Relaxed surfaces of MnMo3 (P4/mmm)

Miller indices refer to the conventional cell with roughly a = 3.1 Å, c = 6.2 Å. A slab's termination, or an adsorbate's site, needn't be the most stable one. Unless it was free, the lattice is the bulk crystal's, which may come from another functional.

A (110) slab (5 Mn and 15 Mo atoms, net moment 10.4 μB), relaxed in r2SCAN:
20
Lattice="4.4372 0 0 0 6.1068 0 0 0 23.4544" pbc="T T F"
Mo 2.219 1.58 7.324
Mo 0 3.053 7.347
Mo 2.219 4.527 7.324
Mn 0 0 7.358
Mn 2.219 0 9.509
Mo 0 1.538 9.488
Mo 2.219 3.053 9.496
Mo 0 4.569 9.488
Mn 0 0 11.727
Mo 2.219 1.524 11.727
Mo 0 3.053 11.727
Mo 2.219 4.583 11.727
Mn 2.219 0 13.946
Mo 0 1.538 13.967
Mo 2.219 3.053 13.958
Mo 0 4.569 13.967
Mn 0 0 16.096
Mo 2.219 1.58 16.13
Mo 0 3.053 16.108
Mo 2.219 4.527 16.13

A (102) slab (5 Mn and 15 Mo atoms, net moment 11.1 μB), relaxed in r2SCAN:
20
Lattice="3.1376 0 0 0 8.7562 0 0 0 23.3358" pbc="T T F"
Mo 0 2.181 7.32
Mo 1.569 4.16 7.314
Mn 0 6.417 7.316
Mo 1.569 8.75 7.356
Mo 0 8.631 9.449
Mo 1.569 2.078 9.471
Mn 0 4.261 9.528
Mo 1.569 6.42 9.458
Mn 0 2.011 11.668
Mo 1.569 4.194 11.684
Mo 0 6.389 11.668
Mo 1.569 8.583 11.652
Mn 0 8.516 13.808
Mo 1.569 1.943 13.864
Mo 0 4.146 13.886
Mo 1.569 6.357 13.878
Mo 0 1.841 16.016
Mo 1.569 4.028 15.98
Mn 0 6.36 16.019
Mo 1.569 8.617 16.022

A (001) slab (3 Mn and 9 Mo atoms, net moment 5.9 μB), relaxed in r2SCAN with the first 6 atoms held:
12
Lattice="3.1376 0 0 0 3.1376 0 0 0 31.3758" pbc="T T F"
Mo 1.569 1.569 11.872
Mn 0 0 13.397
Mo 1.569 1.569 14.922
Mo 0 0 16.45
Mo 1.569 1.569 17.979
Mn 0 0 19.504
Mn 0 0 7.257
Mo 1.569 1.569 8.791
Mo 0 0 10.35
Mo 1.569 1.569 21.024
Mo 0 0 22.58
Mo 1.569 1.569 23.991

A (101) slab (8 Mn and 24 Mo atoms, net moment 20.9 μB), relaxed in r2SCAN:
32
Lattice="3.1376 0 0 0 13.7314 0 0 0 25.7431" pbc="T T F"
Mn 0 13.619 7.415
Mo 1.569 11.444 8.032
Mo 1.569 4.989 8.288
Mo 0 9.576 8.611
Mo 0 2.889 8.756
Mo 1.569 7.343 9.307
Mo 1.569 0.721 9.351
Mn 0 12.302 10.088
Mn 0 5.386 10.327
Mo 1.569 10.148 10.689
Mo 1.569 3.356 10.814
Mo 0 8.097 11.414
Mo 0 1.277 11.485
Mo 1.569 12.939 12.15
Mo 1.569 6.065 12.266
Mn 0 10.872 12.776
Mn 0 3.989 12.967
Mo 1.569 8.797 13.477
Mo 1.569 1.923 13.593
Mo 0 6.765 14.329
Mo 0 13.585 14.258
Mo 1.569 11.506 14.93
Mo 1.569 4.713 15.054
Mn 0 9.476 15.416
Mn 0 2.56 15.655
Mo 1.569 0.409 16.392
Mo 1.569 7.518 16.436
Mo 0 11.972 16.987
Mo 0 5.286 17.132
Mo 1.569 9.872 17.455
Mo 1.569 3.418 17.711
Mn 0 1.243 18.328

A (212) slab (9 Mn and 27 Mo atoms, net moment 18.3 μB), relaxed in r2SCAN:
36
Lattice="6.8657 0 0 -1.4338 6.8677 0 0 0 24.7815" pbc="T T F"
Mn 5.46 1.016 7.396
Mo 1.329 4.535 7.449
Mo -0.721 6.212 7.431
Mo 3.35 2.829 7.481
Mo 3.32 0.001 8.533
Mo 1.289 1.673 8.534
Mo 6.076 3.417 8.509
Mn 3.994 5.191 8.598
Mo 6.055 0.57 9.845
Mo 1.905 4.017 9.804
Mo -0.157 5.714 9.849
Mn 3.992 2.293 9.853
Mo 1.922 1.13 11.091
Mo -0.163 2.844 11.099
Mo 4.631 4.56 11.107
Mn 2.565 6.281 11.115
Mo 4.631 1.687 12.389
Mn 2.564 3.402 12.391
Mo 0.498 5.117 12.392
Mo 5.28 6.836 12.391
Mn 2.563 0.523 13.667
Mo 0.497 2.244 13.675
Mo 5.292 3.96 13.683
Mo 3.207 5.674 13.69
Mo 5.285 1.09 14.932
Mn 1.137 4.511 14.928
Mo -0.926 6.235 14.936
Mo 3.223 2.787 14.978
Mn 1.135 1.613 16.184
Mo 3.84 5.131 16.248
Mo 1.809 6.803 16.248
Mo 5.918 3.388 16.272
Mo 3.799 2.27 17.333
Mo 1.778 3.976 17.3
Mo 5.849 0.592 17.35
Mn -0.332 5.788 17.386

A (114) slab (9 Mn and 27 Mo atoms, net moment 19.1 μB), relaxed in r2SCAN:
36
Lattice="4.4372 0 0 0 10.7726 0 0 0 24.6448" pbc="T T F"
Mn 0 6.946 7.341
Mo 0 1.677 7.442
Mo 0 9.802 7.439
Mo 0 4.237 7.456
Mo 2.219 2.558 8.527
Mn 2.219 5.316 8.493
Mo 2.219 8.031 8.479
Mo 2.219 10.675 8.554
Mo 0 0.822 9.791
Mn 0 3.512 9.83
Mo 0 6.173 9.802
Mo 0 8.869 9.804
Mo 2.219 4.336 11.042
Mo 2.219 7.033 11.043
Mn 2.219 1.658 11.073
Mo 2.219 9.731 11.052
Mo 0 2.498 12.31
Mo 0 5.193 12.322
Mo 0 7.887 12.335
Mn 0 10.579 12.322
Mo 2.219 0.655 13.593
Mo 2.219 3.353 13.601
Mo 2.219 6.05 13.603
Mn 2.219 8.728 13.572
Mo 0 1.517 14.841
Mo 0 4.213 14.842
Mn 0 6.874 14.815
Mo 0 9.564 14.854
Mo 2.219 7.828 16.118
Mo 2.219 10.483 16.091
Mo 2.219 2.355 16.166
Mn 2.219 5.07 16.152
Mo 0 0.584 17.206
Mo 0 6.149 17.188
Mo 0 8.709 17.203
Mn 0 3.44 17.303

A (111) slab (10 Mn and 30 Mo atoms, net moment 21.5 μB), relaxed in r2SCAN:
40
Lattice="4.4372 0 0 0 12.9947 0 0 0 25.0062" pbc="T T F"
Mo 0 2.892 7.518
Mo 2.219 4.235 7.927
Mo 0 10.827 8.095
Mn 0 5.763 8.422
Mn 2.219 12.258 8.477
Mo 0 0.711 8.873
Mo 2.219 7.222 8.89
Mo 2.219 2.101 9.361
Mo 0 8.615 9.374
Mo 2.219 10.018 9.771
Mo 0 3.55 9.896
Mn 2.219 4.984 10.377
Mn 0 11.498 10.422
Mo 0 6.422 10.931
Mo 2.219 12.885 10.963
Mo 2.219 7.848 11.435
Mo 0 1.344 11.456
Mo 0 9.301 11.925
Mo 2.219 2.786 11.991
Mn 0 4.225 12.503
Mn 2.219 10.722 12.503
Mo 2.219 5.664 13.015
Mo 0 12.143 13.082
Mo 2.219 0.601 13.571
Mo 0 7.106 13.551
Mo 2.219 8.56 14.043
Mo 0 2.028 14.075
Mn 2.219 3.465 14.629
Mn 0 9.946 14.584
Mo 0 4.899 15.11
Mo 2.219 11.426 15.235
Mo 2.219 6.348 15.646
Mo 0 12.829 15.632
Mo 2.219 1.227 16.117
Mo 0 7.738 16.133
Mn 2.219 9.187 16.529
Mn 0 2.686 16.584
Mo 0 10.617 16.911
Mo 2.219 4.215 17.079
Mo 0 5.557 17.489

A (100) slab (4 Mn and 12 Mo atoms, net moment 10.1 μB), relaxed in r2SCAN with the first 8 atoms held:
16
Lattice="3.1376 0 0 0 6.1068 0 0 0 25.5615" pbc="T T F"
Mo 1.569 1.525 10.428
Mo 1.569 4.582 10.428
Mn 0 0 11.996
Mo 0 3.053 11.996
Mo 1.569 1.525 13.565
Mo 1.569 4.582 13.565
Mn 0 0 15.134
Mo 0 3.053 15.134
Mo 1.569 1.198 7.449
Mo 1.569 4.909 7.449
Mo 0 3.053 8.766
Mn 0 0 9.12
Mo 1.569 1.55 16.782
Mo 1.569 4.557 16.782
Mo 0 3.053 18.117
Mn 0 0 18.345

A (113) slab (14 Mn and 42 Mo atoms, net moment 31.6 μB), relaxed in r2SCAN:
56
Lattice="8.8744 0 0 2.2186 9.0329 0 0 0 25.0794" pbc="T T F"
Mn 2.213 8.893 7.414
Mo 2.211 6.192 7.808
Mo 6.655 6.484 8.068
Mo 2.22 3.652 8.181
Mo 6.651 3.783 8.184
Mo 2.271 0.999 8.524
Mo 6.599 1.007 8.525
Mn 4.25 7.305 8.834
Mn 9.055 7.299 8.838
Mo 8.859 4.688 9.15
Mo 4.453 4.693 9.16
Mo 4.447 2.082 9.53
Mo 8.86 2.057 9.502
Mo 6.654 8.366 9.663
Mo 2.217 8.445 9.919
Mn 2.221 5.787 10.331
Mn 6.654 5.741 10.407
Mo 2.216 3.13 10.628
Mo 6.657 3.138 10.621
Mo 2.223 0.444 11.013
Mo 6.65 0.435 11.005
Mo 4.454 6.805 11.405
Mo 8.858 6.804 11.404
Mn 4.444 4.157 11.784
Mn 8.868 4.15 11.767
Mo 4.439 1.46 12.096
Mo 8.87 1.486 12.142
Mo 2.219 7.828 12.54
Mo 6.656 7.828 12.54
Mo 2.223 5.136 12.937
Mo 6.654 5.162 12.984
Mn 2.225 2.473 13.312
Mn 6.649 2.465 13.296
Mo 4.454 8.852 13.675
Mo 8.858 8.851 13.675
Mo 4.443 6.188 14.074
Mo 8.87 6.179 14.066
Mo 4.436 3.484 14.458
Mo 8.877 3.493 14.452
Mn 8.872 0.836 14.748
Mn 4.439 0.881 14.672
Mo 2.22 7.211 15.16
Mo 6.657 7.289 15.416
Mo 6.646 4.541 15.549
Mo 2.233 4.565 15.577
Mo 2.234 1.934 15.93
Mo 6.64 1.93 15.92
Mn 4.256 8.356 16.241
Mn 9.062 8.35 16.245
Mo 4.494 5.616 16.554
Mo 8.822 5.624 16.556
Mo 4.442 2.839 16.896
Mo 8.873 2.971 16.899
Mo 4.438 0.138 17.012
Mo 8.882 0.431 17.271
Mn 2.224 6.763 17.666

A (103) slab (12 Mn and 36 Mo atoms, net moment 28 μB), relaxed in r2SCAN:
48
Lattice="3.1376 0 0 0 22.4404 0 0 0 24.8262" pbc="T T F"
Mn 0 22.418 7.327
Mo 1.569 2.225 7.817
Mo 1.569 13.476 7.862
Mo 0 4.361 8.211
Mo 0 15.554 8.193
Mo 1.569 6.318 8.586
Mo 1.569 17.521 8.563
Mn 0 8.487 9.039
Mn 0 19.74 8.966
Mo 1.569 10.738 9.379
Mo 1.569 21.93 9.4
Mo 0 1.677 9.849
Mo 0 12.879 9.818
Mo 1.569 3.842 10.295
Mo 1.569 15.051 10.288
Mn 0 5.965 10.773
Mn 0 17.183 10.751
Mo 1.569 8.094 11.132
Mo 1.569 19.315 11.112
Mo 0 10.241 11.505
Mo 0 21.467 11.55
Mo 1.569 1.185 11.979
Mo 1.569 12.391 11.957
Mn 0 3.331 12.412
Mn 0 14.536 12.414
Mo 1.569 16.683 12.848
Mo 1.569 5.477 12.869
Mo 0 7.627 13.321
Mo 0 18.841 13.277
Mo 1.569 9.773 13.695
Mo 1.569 20.994 13.714
Mn 0 0.684 14.075
Mn 0 11.902 14.053
Mo 1.569 2.817 14.539
Mo 1.569 14.026 14.531
Mo 0 4.989 15.008
Mo 0 16.191 14.977
Mo 1.569 7.13 15.447
Mo 1.569 18.378 15.426
Mn 0 9.381 15.787
Mn 0 20.568 15.86
Mo 1.569 11.55 16.24
Mo 1.569 0.347 16.263
Mo 0 2.313 16.634
Mo 0 13.507 16.615
Mo 1.569 4.392 16.964
Mo 1.569 15.643 17.009
Mn 0 17.89 17.499

A (112) slab (6 Mn and 18 Mo atoms, net moment 11.7 μB), relaxed in r2SCAN:
24
Lattice="4.4372 0 0 0 7.5487 0 0 0 25.3467" pbc="T T F"
Mo 0 2.352 7.613
Mn 2.219 3.527 8.341
Mo 0 7.437 8.288
Mo 2.219 1.027 9.075
Mo 0 4.885 9.086
Mo 2.219 6.067 9.925
Mn 0 2.346 10.037
Mo 0 7.36 10.818
Mo 2.219 3.537 10.883
Mn 2.219 1.019 11.767
Mo 0 4.803 11.751
Mo 2.219 6.044 12.632
Mo 0 2.257 12.715
Mo 2.219 3.498 13.595
Mn 0 7.282 13.58
Mo 2.219 0.94 14.528
Mo 0 4.764 14.464
Mn 2.219 5.955 15.31
Mo 0 2.233 15.422
Mo 2.219 3.416 16.26
Mo 0 7.273 16.272
Mn 0 4.773 17.006
Mo 2.219 0.864 17.059
Mo 2.219 5.949 17.734

A (211) slab (16 Mn and 48 Mo atoms, net moment 36 μB), relaxed in r2SCAN:
64
Lattice="7.0158 0 0 1.4032 12.5319 0 0 0 25.5202" pbc="T T F"
Mn 6.956 0.008 7.38
Mo 2.086 1.677 7.808
Mo 5.944 7.613 8.007
Mo 4.207 3.225 8.082
Mo 1.416 9.503 8.123
Mo 6.236 4.91 8.428
Mo 3.468 11.129 8.371
Mn 4.223 0.276 8.702
Mn 1.382 6.554 8.658
Mo 6.338 2.027 8.968
Mo 3.544 8.234 9.013
Mo 1.406 3.627 9.295
Mo 5.573 9.853 9.329
Mo 3.587 5.285 9.592
Mo 7.746 11.463 9.659
Mn 1.46 0.628 9.995
Mn 5.696 6.916 10.216
Mo 3.553 2.311 10.313
Mo 7.725 8.545 10.331
Mo 5.636 3.939 10.718
Mo 2.819 10.196 10.725
Mo 0.73 5.566 11.046
Mo 4.926 11.832 11.044
Mn 5.622 0.945 11.384
Mn 2.79 7.203 11.411
Mo 0.726 2.597 11.694
Mo 4.907 8.864 11.727
Mo 2.819 4.244 12.064
Mo 7.024 10.49 12.074
Mo 4.897 5.883 12.432
Mo 2.111 12.158 12.406
Mn 2.815 1.266 12.751
Mn 7.007 7.513 12.769
Mo 4.925 2.897 13.088
Mo 2.098 9.154 13.114
Mo 4.202 10.822 13.447
Mo 7.003 4.536 13.457
Mo 2.081 6.183 13.826
Mo 6.318 12.447 13.793
Mn 7.033 1.576 14.109
Mn 4.2 7.835 14.137
Mo 2.076 3.213 14.474
Mo 6.3 9.48 14.476
Mo 4.186 4.84 14.802
Mo 1.39 11.116 14.796
Mo 2.097 0.235 15.189
Mo 6.269 6.468 15.207
Mn 4.126 1.864 15.304
Mn 1.346 8.152 15.526
Mo 6.235 3.495 15.929
Mo 3.479 9.848 15.861
Mo 1.4 5.153 16.225
Mo 5.652 11.459 16.192
Mo 6.278 0.546 16.507
Mo 3.484 6.753 16.552
Mn 5.599 8.504 16.818
Mn 1.425 2.226 16.862
Mo 3.586 3.87 17.092
Mo 7.758 10.183 17.149
Mo 5.615 5.554 17.438
Mo 2.794 11.809 17.398
Mo 3.878 1.167 17.513
Mo 7.736 7.102 17.713
Mn 2.866 8.771 18.14

A (210) slab (16 Mn and 48 Mo atoms, net moment 37.1 μB), relaxed in r2SCAN:
64
Lattice="6.1068 0 0 0 14.0316 0 0 0 25.8053" pbc="T T F"
Mo 1.662 13.117 7.501
Mo 4.445 13.117 7.501
Mn 0 1.293 8.035
Mn 0 8.437 7.998
Mo 3.053 1.343 8.092
Mo 3.053 8.583 8.11
Mo 1.571 3.459 8.716
Mo 4.535 3.459 8.716
Mo 1.522 10.593 8.653
Mo 4.584 10.593 8.653
Mo 3.053 5.544 9.382
Mn 0 5.598 9.392
Mo 3.053 12.612 9.486
Mn 0 12.707 9.483
Mo 1.574 7.723 10.006
Mo 4.533 7.723 10.006
Mo 1.536 0.723 10.098
Mo 4.571 0.723 10.098
Mn 0 2.827 10.811
Mo 3.053 2.824 10.803
Mn 0 9.784 10.758
Mo 3.053 9.834 10.82
Mo 1.54 4.926 11.474
Mo 4.567 4.926 11.474
Mo 1.509 11.912 11.519
Mo 4.598 11.912 11.519
Mn 0 0.022 12.214
Mo 3.053 0.012 12.208
Mn 0 7 12.172
Mo 3.053 7.023 12.192
Mo 1.517 2.127 12.918
Mo 4.59 2.127 12.918
Mo 1.517 9.099 12.887
Mo 4.59 9.099 12.887
Mn 0 4.225 13.633
Mo 3.053 4.202 13.614
Mn 0 11.203 13.591
Mo 3.053 11.213 13.598
Mo 1.54 6.3 14.332
Mo 4.567 6.3 14.332
Mo 1.509 13.345 14.286
Mo 4.598 13.345 14.286
Mn 0 1.441 15.048
Mo 3.053 1.391 14.985
Mn 0 8.398 14.995
Mo 3.053 8.402 15.002
Mo 1.536 10.502 15.707
Mo 4.571 10.502 15.707
Mo 1.574 3.503 15.799
Mo 4.533 3.503 15.799
Mn 0 12.55 16.322
Mo 3.053 12.645 16.319
Mn 0 5.627 16.413
Mo 3.053 5.681 16.424
Mo 1.571 7.766 17.09
Mo 4.535 7.766 17.09
Mo 1.522 0.632 17.152
Mo 4.584 0.632 17.152
Mo 3.053 2.642 17.695
Mo 3.053 9.882 17.713
Mn 0 2.788 17.807
Mn 0 9.932 17.771
Mo 1.662 12.14 18.304
Mo 4.445 12.14 18.304

A (201) slab (14 Mn and 42 Mo atoms, net moment 34 μB), relaxed in r2SCAN:
56
Lattice="3.1376 0 0 0 25.2205 0 0 0 25.2161" pbc="T T F"
Mo 0 2.768 7.468
Mo 1.569 23.305 7.839
Mn 0 5.927 8.027
Mo 1.569 11.106 7.963
Mn 0 18.425 8.136
Mo 1.569 1.028 8.418
Mo 1.569 13.408 8.514
Mo 0 21.59 8.705
Mo 0 9.048 8.841
Mo 1.569 3.984 9.094
Mo 1.569 16.467 9.192
Mn 0 24.446 9.678
Mo 1.569 7.095 9.836
Mn 0 11.821 9.909
Mo 1.569 19.609 9.859
Mo 0 14.752 10.315
Mo 0 2.166 10.371
Mo 1.569 9.956 10.736
Mo 1.569 22.531 10.677
Mn 0 5.141 11.024
Mn 0 17.712 11.017
Mo 1.569 0.322 11.504
Mo 1.569 12.946 11.583
Mo 0 8.05 11.825
Mo 0 20.634 11.775
Mo 1.569 3.286 12.246
Mo 1.569 15.903 12.253
Mn 0 23.667 12.547
Mn 0 11.042 12.669
Mo 1.569 6.202 12.971
Mo 1.569 18.805 12.963
Mo 0 1.438 13.391
Mo 0 14.074 13.441
Mo 1.569 21.762 13.633
Mo 1.569 9.166 13.712
Mn 0 4.346 14.192
Mn 0 16.996 14.199
Mo 1.569 12.177 14.54
Mo 1.569 24.752 14.48
Mo 0 7.322 14.845
Mo 0 19.957 14.901
Mn 0 22.887 15.307
Mo 1.569 2.393 15.38
Mo 1.569 15.099 15.357
Mn 0 10.262 15.538
Mo 1.569 18.241 16.024
Mo 1.569 5.504 16.122
Mo 0 0.44 16.376
Mo 0 13.118 16.511
Mo 1.569 21.3 16.702
Mo 1.569 8.459 16.798
Mn 0 16.284 17.08
Mn 0 3.56 17.189
Mo 1.569 23.602 17.253
Mo 1.569 11.403 17.377
Mo 0 6.72 17.748
